Relaxed point defects in Cs2Sn3I8 (C2/m)

Each is one defect in a periodic cell, named by the atoms that it adds and removes. Nearby atoms may have rearranged, and its site needn't be the most stable one. Unless it was free, the lattice is the bulk crystal's, which may come from another functional.

I in place of one Sn atom (Cs8I33Sn11, charge +2, atomic moments summing to 0.7 μB), relaxed in r2SCAN:
52
Lattice="-9.5879 7.0293 -0.4006 -1.1069 4.6862 14.0383 9.5879 11.7155 0.4006" pbc="T T T"
Sn -0.023 9.403 0.026
Sn 0.29 4.905 0.067
I -2.998 4.125 1.05
I -3.033 14.039 1.145
I -2.988 9.719 1.157
I 6.695 11.908 1.601
I 0.965 7.205 2.009
I 0.78 11.792 2.017
I 0.958 16.297 2.032
I 0.675 2.271 2.28
I -4.061 6.052 3.048
Sn -2.268 11.688 3.131
Sn -2.319 16.253 3.191
Sn 7.434 13.924 3.577
I -4.858 11.867 4.43
I 4.797 13.846 4.683
I 4.683 9.345 5.045
I -1.398 4.228 5.084
I -1.215 9.795 5.076
I -1.215 14.111 5.125
I -1.277 18.905 5.086
I -4.76 7.493 5.39
Cs -7.755 9.548 5.673
Cs 1.687 7.106 5.817
Cs 2.067 16.478 5.845
Cs 1.925 11.76 6.08
Cs -2.939 11.703 8.028
Cs -2.94 16.348 8.089
Cs 6.662 13.982 8.545
Cs -2.93 6.963 8.664
I 0.194 18.717 8.712
I 0.135 4.746 8.756
I 0.187 9.325 8.836
I -5.789 14.014 8.826
I 0.163 13.999 8.851
I -5.785 9.375 8.979
I 3.796 16.265 9.333
I 3.841 11.673 9.485
Sn -8.401 9.328 10.362
Sn 1.27 7.047 10.77
Sn 1.192 16.353 10.797
Sn 1.239 11.762 10.852
I -1.977 16.47 11.966
I -2.011 11.617 12.142
I -2.023 21.205 12.062
I -1.777 7.042 12.206
I -7.581 11.597 12.456
I 1.908 18.795 12.839
I 2.009 9.377 12.937
I 1.929 14.086 12.874
Sn -10.471 11.606 13.613
Sn -1.073 18.754 13.954

I in place of one Sn atom (Cs8I33Sn11, charge -2, atomic moments summing to 0.7 μB), relaxed in r2SCAN:
52
Lattice="-9.5879 7.0293 -0.4006 -1.1069 4.6862 14.0383 9.5879 11.7155 0.4006" pbc="T T T"
Sn -9.542 7.052 -0.27
I -2.947 4.086 -0.101
Sn -0.172 9.316 0.09
Sn -0.027 14.036 0.059
I -3.014 9.551 1.01
I -2.97 14.128 1.019
I 6.661 11.64 1.412
I 0.689 2.513 2.036
I 0.359 6.893 1.996
I 0.842 11.708 2.081
I 0.875 16.393 2.122
I -4.351 5.596 2.589
Sn -2.843 3.094 3.186
Sn -2.352 11.642 3.189
Sn -2.323 16.526 3.167
I -5.04 11.726 4.574
I 4.542 9.446 4.907
I -1.298 18.786 5.118
I -1.309 9.517 5.169
I -1.288 14.103 5.204
I -1.391 4.572 5.344
I -5.094 7.222 5.339
I 4.583 13.951 5.464
Cs -7.881 9.44 5.662
Cs 1.69 7.062 5.763
Cs 1.718 11.686 6.127
Cs 1.797 16.45 6.059
Cs -2.813 16.494 7.904
Cs -2.818 11.72 7.971
Cs -2.721 7.01 8.139
Cs 6.816 14.038 8.616
I -5.565 14.125 8.689
I 0.44 4.727 8.9
I 0.317 9.256 8.921
I 0.261 14.128 8.915
I 0.306 18.737 8.939
I -5.546 9.379 9.168
I 3.957 11.712 9.482
I 3.993 16.379 9.569
Sn -8.16 9.394 10.604
Sn 1.541 7.033 10.867
Sn 1.354 11.738 10.979
Sn 1.34 16.374 10.963
I -1.536 6.786 11.828
I -1.941 11.845 11.907
I -1.88 16.478 11.992
I -1.804 21.127 12.065
I -7.447 11.655 12.626
I 2.187 9.47 12.922
I 2.061 13.996 12.975
I 2.019 18.733 13.013
Sn -1.139 9.345 13.891

Cs in place of one I atom (Cs9I31Sn12, charge +2), relaxed in r2SCAN:
52
Lattice="-9.5879 7.0293 -0.4006 -1.1069 4.6862 14.0383 9.5879 11.7155 0.4006" pbc="T T T"
Sn 0.347 4.636 0.016
Sn -0.075 14.035 0.006
Sn 9.503 11.658 0.466
I -2.682 4.674 1.028
I -2.9 9.339 1.036
I -3.144 14.01 1.144
I 6.501 11.798 1.534
I 0.814 11.758 2.037
Cs -5.662 6.715 2.103
I 0.794 16.342 2.124
I 0.922 2.185 2.232
I 0.918 7.134 2.284
Sn -1.843 7.102 3.15
Sn -2.408 11.7 3.178
Sn -2.496 16.377 3.183
Sn 7.235 14.099 3.591
I -5.043 11.319 4.569
I 4.491 14.687 4.744
I 4.474 9.371 4.941
I -1.282 4.805 5.239
I -1.218 9.323 5.217
I -1.493 14.006 5.213
I -1.505 18.754 5.243
Cs -8.023 9.384 5.838
Cs 1.886 11.898 5.899
Cs 1.96 6.934 6.215
Cs 1.444 16.345 6.232
Cs -2.908 11.605 8.075
Cs -2.998 16.388 8.067
Cs -2.814 7.068 8.426
Cs 6.616 14.178 8.413
I 0.326 9.417 8.909
I 0.164 4.709 8.989
I -5.792 9.308 9.022
I 0.114 14.004 8.996
I 0.034 18.722 8.977
I -5.6 13.969 9.176
I 3.888 11.807 9.281
I 3.785 16.483 9.351
Sn -8.399 9.295 10.514
Sn 1.359 7.1 10.892
Sn 1.381 11.733 10.879
Sn 1.255 16.402 10.929
I -1.751 11.581 12.148
I -1.977 16.344 12.07
I -2.039 21.129 12.073
I -1.833 7.124 12.197
I -7.689 11.686 12.513
I 2.224 9.37 12.959
I 2.048 14.116 12.998
I 1.879 18.724 13.035
Sn -0.95 14.156 13.985

Cs in place of one I atom (Cs9I31Sn12, charge +4), relaxed in r2SCAN:
52
Lattice="-9.5879 7.0293 -0.4006 -1.1069 4.6862 14.0383 9.5879 11.7155 0.4006" pbc="T T T"
I -3.177 9.553 1.111
I -2.858 14.073 1.13
I -3.221 4.238 1.204
I 6.506 11.906 1.682
I 0.952 16.426 1.945
Cs 3.055 7.108 1.989
I 0.943 11.728 2.012
I 0.515 2.207 2.128
Sn -2.38 7.234 2.958
Sn -2.276 11.745 3.173
Sn -2.286 16.316 3.206
Sn 7.306 14.014 3.516
I -4.835 7.075 4.348
I -5.01 11.821 4.407
I 4.575 9.323 4.811
I 4.786 14.012 4.837
I -1.324 4.424 4.929
I -1.181 9.139 5.026
I -1.371 19.028 5.1
I -1.303 14.148 5.191
Cs -7.675 9.386 5.676
Cs 1.89 16.411 5.92
Cs 1.814 11.737 6.026
Cs 2.001 7.067 6.529
Cs -2.964 7.073 8.009
Cs -3.029 16.384 8.042
Cs -2.969 11.727 8.052
Cs 6.615 14.065 8.525
I 0.087 4.708 8.843
I 0.123 18.684 8.764
I 0.14 9.437 8.918
I 0.165 14.027 8.925
I -5.759 9.4 9.051
I 3.795 16.433 9.306
I 3.775 11.718 9.409
I -5.667 14.038 9.425
Sn -8.361 9.331 10.376
Sn 1.259 16.459 10.736
Sn 1.195 11.747 10.812
Sn 1.187 6.975 10.886
I -2.092 7.221 12.071
I -2.096 11.663 12.088
I -2.026 16.282 12.132
I -2.014 20.982 12.068
I -7.75 11.637 12.538
I 2.083 18.806 12.827
I 1.861 14.17 12.947
I 1.742 9.261 13.058
Sn -1.299 9.342 13.865
Sn -1.091 23.245 13.927
Sn -1.147 14.245 13.972
Sn -0.798 18.781 14.016

Cs in place of one I atom (Cs9I31Sn12, charge -2), relaxed in r2SCAN:
52
Lattice="-9.5879 7.0293 -0.4006 -1.1069 4.6862 14.0383 9.5879 11.7155 0.4006" pbc="T T T"
Sn 0.12 13.899 0.021
Sn 0.003 0.183 0.061
I -3.001 14.067 1.062
I -3.424 4.309 1.158
I 6.651 11.695 1.478
Cs 2.348 7.414 1.611
I -4.264 9.657 1.632
I 0.764 2.459 1.992
I 0.752 11.607 1.998
Sn -2.519 7.152 2.119
I 0.758 16.365 2.234
Sn -2.258 16.372 3.112
Sn -2.407 11.597 3.258
Sn 7.34 14.189 3.676
I 4.27 9.22 4.521
I -4.976 6.849 4.714
I -4.903 11.856 4.999
I -1.048 4.687 5.062
I -1.203 9.406 5.092
I -1.348 14.042 5.208
I 4.727 14.021 5.253
I -1.312 18.596 5.282
Cs -7.655 9.253 5.472
Cs 1.797 11.772 5.836
Cs 1.858 16.354 6.067
Cs 1.874 7.027 6.417
Cs -2.802 6.95 7.815
Cs -2.762 16.339 8.097
Cs -2.724 11.632 8.231
Cs 6.903 14.118 8.467
I -5.571 9.291 8.946
I 0.419 4.626 9.015
I 0.318 9.299 8.973
I 0.278 14.031 8.951
I 0.412 18.832 8.953
I 4.024 11.693 9.066
I -5.545 13.973 9.192
I 4.001 16.416 9.429
Sn -8.186 9.327 10.521
Sn 1.66 11.68 10.9
Sn 1.428 16.311 10.977
Sn 1.392 7.146 11.131
I -1.789 16.626 11.9
I -1.807 6.862 11.971
I -1.688 21.089 12.001
I -1.109 11.062 12.703
Sn -4.232 11.168 12.701
I 2.673 13.996 12.706
I 2.703 9.477 12.788
I -7.471 11.811 12.756
I 2.068 18.61 13.058
Sn -2.914 13.431 13.783

Cs in place of one I atom (Cs9I31Sn12, charge -4), relaxed in r2SCAN:
52
Lattice="-9.5879 7.0293 -0.4006 -1.1069 4.6862 14.0383 9.5879 11.7155 0.4006" pbc="T T T"
Sn 0.001 0.156 0.042
Sn 0.219 14.021 0.014
Sn -0.589 5.329 0.382
Sn -0.377 8.769 0.382
I -2.738 14.343 0.857
I -3.906 10.107 1.102
I -3.783 4.316 1.336
I 6.597 11.64 1.368
Cs 3.42 6.462 1.893
I 0.666 2.377 2.054
I 0.621 11.769 2.122
I 0.826 16.471 2.206
Sn -0.226 7.05 2.48
Sn -2.535 11.647 3.123
Sn -2.254 16.491 3.176
Sn 7.015 14.191 3.589
I 4.355 9.247 4.646
I -5.177 7.037 4.772
I -5.231 11.914 4.794
I -1.622 9.66 5.197
I -1.39 14.239 5.239
I 4.496 13.829 5.277
I -1.36 18.587 5.344
I -1.506 4.372 5.356
Cs -7.852 9.301 5.546
Cs 1.399 7.044 6.032
Cs 1.601 11.632 5.97
Cs 1.859 16.384 6.072
Cs -3.04 6.953 7.775
Cs -2.981 11.872 7.96
Cs -2.964 16.429 8.077
Cs 6.688 13.912 8.585
I -0.024 9.254 8.826
I -5.842 14.134 8.843
I 0.282 4.513 8.883
I 0.177 14.202 8.861
I 0.411 18.78 8.948
I -5.552 9.424 9.092
I 3.736 11.655 9.25
I 3.972 16.314 9.545
Sn -8.186 9.38 10.562
Sn 1.08 6.998 10.848
Sn 1.012 11.742 10.872
Sn 1.273 16.364 10.984
I -2.073 11.802 11.607
I -1.962 6.741 11.839
I -1.843 16.727 11.903
I -1.723 21.087 11.97
I -7.559 11.827 12.562
I 1.842 9.39 12.701
I 2 13.894 12.863
I 2.221 18.652 12.948

Cs in place of one I atom (Cs9I31Sn12, charge -1, atomic moments summing to 0.5 μB), relaxed in r2SCAN:
52
Lattice="-9.5879 7.0293 -0.4006 -1.1069 4.6862 14.0383 9.5879 11.7155 0.4006" pbc="T T T"
Sn -0.279 8.069 0.508
I -3.395 4.663 1.042
I -2.871 14.124 0.965
I -3.707 9.547 1.149
I 6.572 11.819 1.47
I 0.763 2.502 1.962
Cs 3.066 6.949 2.029
I 0.787 11.759 2.073
I 0.806 16.46 2.161
Sn -2.453 7.143 2.657
Sn -2.293 11.596 2.981
Sn -2.209 16.464 3.103
Sn 7.285 14.167 3.579
I -5.081 11.851 4.526
I -5.03 7.039 4.697
I 4.46 9.345 4.826
I -1.069 4.874 4.913
I -1.188 9.33 4.918
I -1.369 14.135 5.121
I 4.718 14.1 5.21
I -1.322 18.805 5.159
Cs -7.756 9.372 5.54
Cs 1.761 11.807 5.927
Cs 1.838 16.42 6.041
Cs 1.861 7.097 6.467
Cs -2.89 6.948 7.843
Cs -2.936 11.717 7.819
Cs -2.926 16.449 8.041
Cs 6.708 14.041 8.592
I 0.292 4.552 8.861
I 0.026 9.406 8.903
I 0.126 14.098 8.893
I 0.296 18.783 8.914
I -5.601 9.354 9.017
I -5.609 14.047 9.231
I 3.708 11.658 9.387
I 3.907 16.388 9.388
Sn -8.231 9.334 10.479
Sn 1.168 7.02 10.952
Sn 1.232 11.818 10.974
Sn 1.321 16.31 10.965
I -1.955 6.66 11.77
I -1.814 16.524 12.013
I -1.781 21.087 12.017
I -2.622 11.854 12.072
I -7.61 11.819 12.574
I 2.41 13.986 12.812
I 1.916 9.417 12.901
I 2.116 18.657 12.963
Sn -1.098 4.802 14.013
Sn -1.611 9.743 14.016
Sn -0.922 18.618 13.972

Cs in place of one I atom (Cs9I31Sn12, charge -3, atomic moments summing to 0.4 μB), relaxed in r2SCAN:
52
Lattice="-9.5879 7.0293 -0.4006 -1.1069 4.6862 14.0383 9.5879 11.7155 0.4006" pbc="T T T"
Sn -0.016 0.14 0.025
Sn -0.595 5.121 0.312
Sn -0.5 8.973 0.286
I -2.731 14.303 0.885
I -3.501 9.761 1.108
I -3.499 4.573 1.338
I 6.587 11.665 1.39
Cs 3.44 6.551 1.928
I 0.674 2.471 2.031
I 0.657 11.677 2.082
I 0.82 16.486 2.216
Sn -0.161 7.066 2.363
Sn -2.415 11.611 3.161
Sn -2.252 16.501 3.169
Sn 7.093 14.222 3.618
I -5.196 7.025 4.74
I 4.377 9.259 4.69
I -5.196 11.812 4.69
I -1.524 9.622 5.195
I 4.504 13.941 5.194
I -1.375 14.205 5.225
I -1.457 4.414 5.327
I -1.389 18.644 5.324
Cs -7.852 9.29 5.591
Cs 1.466 7.02 6.038
Cs 1.655 11.672 6.003
Cs 1.818 16.404 6.096
Cs -3.067 6.946 7.768
Cs -2.995 11.835 7.934
Cs -3.026 16.44 8.039
Cs 6.658 13.94 8.58
I -0.029 9.21 8.834
I 0.245 4.543 8.878
I -5.841 14.101 8.878
I 0.115 14.232 8.906
I -5.601 9.411 9.049
I 0.362 18.747 8.951
I 3.703 11.688 9.344
I 3.925 16.303 9.557
Sn -8.192 9.392 10.559
Sn 1.063 6.965 10.845
Sn 0.953 11.715 10.89
Sn 1.225 16.4 10.977
I -2.194 11.759 11.659
I -2.005 6.665 11.8
I -1.894 16.828 11.873
I -1.749 21.101 12.022
I -7.572 11.78 12.576
I 1.717 9.387 12.804
I 1.8 13.84 12.973
I 2.22 18.723 12.955
Sn -0.886 18.74 14.038

Cs in place of one Sn atom (Cs9I32Sn11, charge -1), relaxed in r2SCAN:
52
Lattice="-9.5879 7.0293 -0.4006 -1.1069 4.6862 14.0383 9.5879 11.7155 0.4006" pbc="T T T"
Sn 0.008 9.373 0.002
Sn 0.014 13.979 0.005
I -3.077 4.702 1.089
I -3.057 9.378 1.071
I -3.068 14.046 1.087
I 6.056 11.724 1.793
I 0.833 7.118 2.082
I 0.844 11.622 2.081
I 0.839 2.756 2.211
I 0.852 15.986 2.222
Sn -2.39 7.031 3.158
Sn -2.374 11.715 3.161
Sn -2.427 16.397 3.169
Sn 7.154 14.06 3.567
I -5.027 7.041 4.588
I -5.002 11.708 4.6
I 4.594 9.324 5.115
I 4.606 14.096 5.135
I -1.299 18.755 5.128
I -1.401 4.756 5.218
I -1.347 9.372 5.152
I -1.388 13.987 5.232
Cs -7.817 9.398 5.596
Cs 1.769 7.004 5.999
Cs 1.8 11.732 5.989
Cs 1.784 16.378 6.015
Cs -2.892 7.061 8.009
Cs -2.872 16.427 8.045
Cs -2.895 11.704 8.051
Cs 6.717 14.037 8.43
I 0.293 9.445 8.808
I 0.303 18.67 8.811
I 0.19 4.695 8.909
I -5.711 9.345 8.91
I -5.693 14.098 8.937
I 0.252 14.069 8.881
I 3.909 11.729 9.434
I 3.929 16.389 9.448
Sn -8.265 9.371 10.469
Sn 1.321 7.034 10.873
Sn 1.28 11.718 10.876
Sn 1.292 16.402 10.873
I -1.965 7.486 11.791
I -1.956 20.632 11.801
I -1.937 11.819 11.96
I -1.929 16.308 11.965
I -7.214 11.703 12.269
I 1.97 9.394 12.95
I 1.982 18.75 12.94
I 1.959 14.058 12.967
Sn -1.11 9.454 14.036
Cs 8.436 16.393 14.412

Sn in place of one I atom (Cs8I31Sn13, charge +1), relaxed in r2SCAN:
52
Lattice="-9.5879 7.0293 -0.4006 -1.1069 4.6862 14.0383 9.5879 11.7155 0.4006" pbc="T T T"
Sn 0.035 4.765 0.018
Sn -0.048 9.336 0.131
Sn -0.106 14.094 0.084
I -2.996 8.959 0.879
I -2.956 4.704 1.097
I 6.583 12.181 1.217
I -2.95 14.164 1.312
I 0.948 2.475 1.951
I 0.892 16.668 1.985
I 0.958 7.012 2.103
I 0.603 11.908 2.32
Sn -1.977 16.718 3.132
Sn -2.279 6.991 3.161
Sn -2.657 11.403 3.382
Sn 7.315 14.085 3.513
Sn -1.698 14.056 4.436
I -4.918 7.138 4.493
I 4.666 13.954 4.917
I -5.093 11.475 5.045
I -1.285 9.414 5.239
I -4.254 15.511 5.211
I -1.279 4.677 5.295
I -1.247 18.742 5.296
Cs 1.961 16.486 5.75
Cs -7.881 9.252 5.772
Cs 2.214 11.233 5.832
Cs 1.785 6.911 6.1
I -0.358 13.941 7.218
Cs -2.967 7.002 8.01
Cs -3.016 11.459 8.259
Cs 6.591 14.167 8.468
Cs -2.867 16.529 8.594
I 0.261 9.262 8.839
I 0.074 18.955 9.024
I 0.22 4.688 9.082
I -5.67 14.012 9.086
I -5.798 9.243 9.172
I 3.815 11.803 9.266
I 3.66 16.444 9.311
Sn -8.369 9.412 10.635
Sn 1.208 11.757 10.736
Sn 1.14 16.431 10.841
Sn 1.336 7.037 10.932
I -1.929 7.244 11.918
I -1.901 11.876 12.036
I -2.061 21.131 12.101
I -2.126 16.443 12.311
I -7.55 11.806 12.633
I 2.008 9.78 12.773
I 1.954 14.094 12.768
I 1.931 18.387 12.869
Sn -1.146 4.911 13.912

Sn in place of one I atom (Cs8I31Sn13, charge +3), loosely relaxed in r2SCAN:
52
Lattice="-9.5879 7.0293 -0.4006 -1.1069 4.6862 14.0383 9.5879 11.7155 0.4006" pbc="T T T"
Sn -9.479 6.998 -0.377
Sn 0.178 13.939 0.123
I -3.308 4.481 0.585
I -3.074 9.263 1.048
I -3.028 14.168 1.211
I 6.726 11.638 1.575
Sn -5.439 6.032 1.811
I 0.588 7.047 2.081
I 0.846 11.477 2.068
I 0.656 2.382 2.231
I 1.377 16.5 2.185
Sn -2.166 7.047 3.122
Sn -2.454 11.725 3.143
Sn -2.313 16.372 3.196
Sn 7.376 14.157 3.576
I -5.041 11.54 4.546
I 4.594 16.129 4.675
I 4.673 9.423 4.841
I -1.122 4.734 5.139
I -1.468 9.118 5.138
I -1.385 13.829 5.22
I -1.59 19.112 5.331
Cs -7.806 9.308 5.809
Cs 1.939 7.018 6.049
Cs 1.836 11.745 6.021
Cs 1.228 16.453 6.235
Cs -2.947 11.6 8.051
Cs -2.993 16.467 8.056
Cs -2.833 6.873 8.166
I 0.242 9.233 8.888
Cs 6.71 14.154 8.863
I 0.34 4.657 9.018
I -5.648 14.047 9.038
I 0.035 14.055 9.009
I -5.655 9.205 9.078
I 0.139 18.769 9.074
I 3.734 16.399 9.305
I 3.817 11.806 9.357
Sn -8.184 9.29 10.607
Sn 1.369 7.041 10.842
Sn 1.242 11.772 10.875
Sn 1.276 16.359 10.921
I -1.962 11.591 11.957
I -1.886 6.917 12.052
I -1.992 16.603 12.169
I -1.809 21.025 12.254
I -7.442 11.668 12.723
I 1.905 13.965 13.015
I 1.851 9.442 13.071
I 2.013 18.621 13.054
Sn -1.082 9.359 13.81
Sn -1.166 14.122 13.954

Sn in place of one I atom (Cs8I31Sn13, charge -1, atomic moments summing to 1.1 μB), relaxed in r2SCAN:
52
Lattice="-9.5879 7.0293 -0.4006 -1.1069 4.6862 14.0383 9.5879 11.7155 0.4006" pbc="T T T"
Sn -0.14 5.05 0.103
Sn -0.129 9.007 0.115
I -3.018 14.113 1.023
I -3.204 4.765 1.137
I -3.196 9.279 1.123
I 6.562 11.67 1.44
I 0.751 2.443 1.981
I 0.767 11.615 1.996
I 0.848 16.398 2.091
Sn 0.838 7.019 2.173
Sn -2.172 7.022 3.006
Sn -2.356 11.695 3.117
Sn -2.316 16.407 3.103
Sn 7.226 14.085 3.554
I -4.984 11.771 4.605
I -4.881 7.004 4.669
I 4.613 9.387 4.984
I -1.248 4.581 5.138
I -1.289 9.459 5.125
I -1.301 14.008 5.11
I 4.642 14.031 5.129
I -1.298 18.786 5.13
Cs -7.694 9.32 5.527
Cs 1.812 11.714 6.032
Cs 1.863 16.432 5.972
Cs 1.851 7.054 6.121
Cs -2.893 6.964 7.975
Cs -2.907 11.734 7.952
Cs -2.931 16.458 7.997
Cs 6.727 14.061 8.493
I 0.167 14.15 8.847
I 0.286 18.732 8.847
I 0.31 4.694 8.857
I 0.174 9.295 8.874
I -5.639 9.357 9.015
I -5.67 14.08 9.091
I 3.881 16.377 9.435
I 3.839 11.742 9.514
Sn -8.258 9.36 10.48
Sn 1.216 7.02 10.92
Sn 1.185 11.731 10.883
Sn 1.214 16.403 10.894
I -1.904 6.798 11.888
I -2.153 11.722 11.92
I -1.923 16.625 11.896
I -1.866 21.086 12.008
I -7.592 11.686 12.55
I 2.006 18.757 12.942
I 1.801 9.502 12.969
I 1.816 13.936 12.969
Sn -1.087 4.733 14.017
Sn -1.086 18.685 14.013

Sn in place of one I atom (Cs8I31Sn13, charge -3), relaxed in r2SCAN:
52
Lattice="-9.5879 7.0293 -0.4006 -1.1069 4.6862 14.0383 9.5879 11.7155 0.4006" pbc="T T T"
Sn 0.031 5.111 0.275
Sn 0.021 8.949 0.281
I -3.066 14.071 0.995
I -3.19 4.613 1.135
I -3.203 9.442 1.131
I 6.527 11.708 1.408
I 0.765 2.324 2.033
I 0.771 11.739 2.046
I 0.778 16.395 2.085
Sn 0.964 7.028 2.153
Sn -1.826 7.032 2.904
Sn -2.402 11.621 3.097
Sn -2.35 16.402 3.128
Sn 7.203 14.158 3.501
I -5.031 11.783 4.629
I -5.113 7.01 4.9
I 4.561 9.363 5.031
I 4.557 14.016 5.022
I -1.318 4.519 5.208
I -1.324 9.547 5.202
I -1.337 14.138 5.154
I -1.339 18.653 5.165
Cs -7.77 9.355 5.552
Cs 1.749 7.024 6.049
Cs 1.766 11.726 5.974
Cs 1.817 16.407 6.041
Cs -2.944 6.986 7.896
Cs -2.917 11.754 7.971
Cs -2.899 16.432 8.029
Cs 6.68 14.033 8.415
I 0.183 9.314 8.849
I 0.2 14.08 8.839
I 0.274 18.846 8.848
I 0.279 4.615 8.854
I -5.68 14.077 9.007
I -5.633 9.389 9.103
I 3.853 11.71 9.334
I 3.919 16.365 9.513
Sn -8.302 9.379 10.493
Sn 1.216 7.069 10.935
Sn 1.188 11.711 10.919
Sn 1.22 16.359 10.938
I -1.909 6.792 11.838
I -1.976 11.727 11.771
I -1.943 16.634 11.856
I -1.9 21.083 11.949
I -7.624 11.762 12.592
I 2.041 9.391 12.869
I 2.027 14.042 12.86
I 1.967 18.688 12.967
Sn -1.143 4.766 14.002
Sn -1.157 18.668 14.003

Sn in place of one I atom (Cs8I31Sn13, charge +2, atomic moments summing to 0.5 μB), relaxed in r2SCAN:
52
Lattice="-9.5879 7.0293 -0.4006 -1.1069 4.6862 14.0383 9.5879 11.7155 0.4006" pbc="T T T"
Sn -9.494 7.004 -0.309
Sn 0.103 9.397 0.007
Sn 0.088 14.007 0.147
I -2.95 4.589 0.664
I -3.009 9.232 0.969
I -3.032 14.156 1.163
I 6.634 11.679 1.543
I 0.867 7.123 2.049
Sn -5.185 5.693 2.145
I 0.835 11.558 2.117
I 0.796 2.347 2.288
I 0.856 16.538 2.273
Sn -2.322 7.047 2.977
Sn -2.474 11.7 3.186
Sn -2.449 16.41 3.18
Sn 7.433 14.108 3.551
I 4.309 15.083 4.363
I -5.107 11.565 4.517
I 4.491 9.421 4.898
I -1.609 9.17 5.121
I -1.405 4.721 5.19
I -1.464 13.863 5.22
I -1.626 19.061 5.328
Cs -7.898 9.375 5.817
Cs 1.786 7.014 6.013
Cs 1.763 11.795 5.984
Cs 1.31 16.458 6.208
Cs -2.908 11.594 8.074
Cs -3.015 16.427 8.07
Cs -2.811 6.982 8.289
Cs 6.704 14.197 8.796
I 0.285 9.331 8.878
I 0.289 4.698 9.015
I -5.654 13.972 8.97
I 0.062 14.085 9.027
I -5.694 9.272 9.067
I 0.119 18.78 9.05
I 3.855 11.846 9.234
I 3.743 16.468 9.235
Sn -8.228 9.327 10.635
Sn 1.329 11.784 10.845
Sn 1.381 7.022 10.865
Sn 1.282 16.421 10.943
I -1.795 11.582 12.014
I -1.772 7.057 12.095
I -1.926 16.582 12.159
I -1.845 21.066 12.219
I -7.527 11.715 12.694
I 2.123 9.458 12.99
I 2.03 14.045 12.965
I 2.013 18.71 13.066
Sn -0.758 9.451 13.947

Sn in place of one I atom (Cs8I31Sn13, charge -2, atomic moments summing to 0.6 μB), loosely relaxed in r2SCAN:
52
Lattice="-9.5879 7.0293 -0.4006 -1.1069 4.6862 14.0383 9.5879 11.7155 0.4006" pbc="T T T"
Sn -0.152 4.999 0.211
Sn -0.149 9.065 0.227
I -3.028 14.12 1.002
I -3.255 4.736 1.221
I -3.26 9.304 1.204
I 6.558 11.663 1.421
I 0.736 2.391 1.995
I 0.751 11.664 2.01
Sn 0.844 7.024 2.093
I 0.833 16.394 2.096
Sn -1.957 7.024 2.897
Sn -2.375 11.682 3.147
Sn -2.322 16.404 3.108
Sn 7.21 14.098 3.574
I -4.997 11.79 4.642
I -4.876 7.003 4.683
I 4.599 9.382 4.991
I 4.61 13.997 5.125
I -1.302 14.065 5.133
I -1.296 18.738 5.145
I -1.266 4.482 5.197
I -1.313 9.554 5.186
Cs -7.668 9.291 5.513
Cs 1.786 7.053 6.027
Cs 1.898 16.461 5.978
Cs 1.804 11.714 6.069
Cs -2.892 6.957 7.909
Cs -2.898 11.76 7.995
Cs -2.927 16.464 7.997
Cs 6.724 14.038 8.491
I 0.347 4.679 8.84
I 0.192 14.172 8.837
I 0.322 18.764 8.838
I 0.187 9.266 8.879
I -5.617 9.349 9.017
I -5.692 14.098 9.031
I 3.831 11.734 9.479
I 3.887 16.372 9.462
Sn -8.245 9.369 10.47
Sn 1.212 7.038 10.919
Sn 1.119 11.729 10.933
Sn 1.207 16.384 10.913
I -1.901 6.712 11.824
I -2.06 11.736 11.794
I -1.913 16.702 11.828
I -1.846 21.075 11.964
I -7.59 11.69 12.56
I 1.999 18.756 12.942
I 1.801 9.493 12.972
I 1.805 13.959 12.963
Sn -1.101 4.727 13.995
Sn -1.105 18.687 14.002

Sn in place of one Cs atom (Cs7I32Sn13, charge +3), relaxed in r2SCAN:
52
Lattice="-9.5879 7.0293 -0.4006 -1.1069 4.6862 14.0383 9.5879 11.7155 0.4006" pbc="T T T"
I -3.142 14.018 1.113
I -2.993 9.068 1.225
I -3.116 4.989 1.279
I 6.387 11.781 1.52
I 0.782 2.33 1.931
I 0.573 6.912 2.104
I 0.582 11.801 2.133
I 0.501 16.45 2.079
Sn -2.208 7.028 3.132
Sn -2.291 11.933 3.137
Sn -2.393 16.437 3.096
Sn 7.159 13.95 3.583
I -4.784 7.123 4.358
I -1.333 4.99 5.028
I -1.238 9.044 4.983
I -5.114 11.947 5.109
I 4.624 14.012 5.094
I -1.34 14.077 5.111
I -1.389 18.727 5.123
I 4.39 9.083 5.433
Cs -7.811 9.391 5.547
Cs 1.787 11.703 6.005
Cs 1.884 16.443 5.975
Sn 2.705 6.99 6.636
Cs -2.919 7.054 7.978
Cs -2.853 16.439 8.133
Cs -2.789 11.637 8.196
Cs 6.65 14.052 8.518
I 0.239 4.752 8.717
I 0.288 9.253 8.7
I 0.249 14.134 8.829
I -5.673 14.035 8.919
I 0.229 18.698 8.851
I -5.74 9.377 9.072
I 3.87 11.675 9.519
I 3.873 16.447 9.454
Sn -8.362 9.382 10.411
Sn 1.035 6.997 10.826
Sn 1.234 11.72 10.787
Sn 1.287 16.421 10.82
I -1.987 7.033 11.854
I -2.031 11.793 12.026
I -2.09 21.058 12.001
I -2.04 16.322 12.063
I -7.817 11.727 12.547
I 1.78 9.361 12.944
I 1.916 13.932 12.917
I 1.83 18.857 12.961
Sn -1.136 9.322 13.945
Sn -1.062 14.036 13.914
Sn -1.172 18.775 13.895
Sn 8.38 16.429 14.348
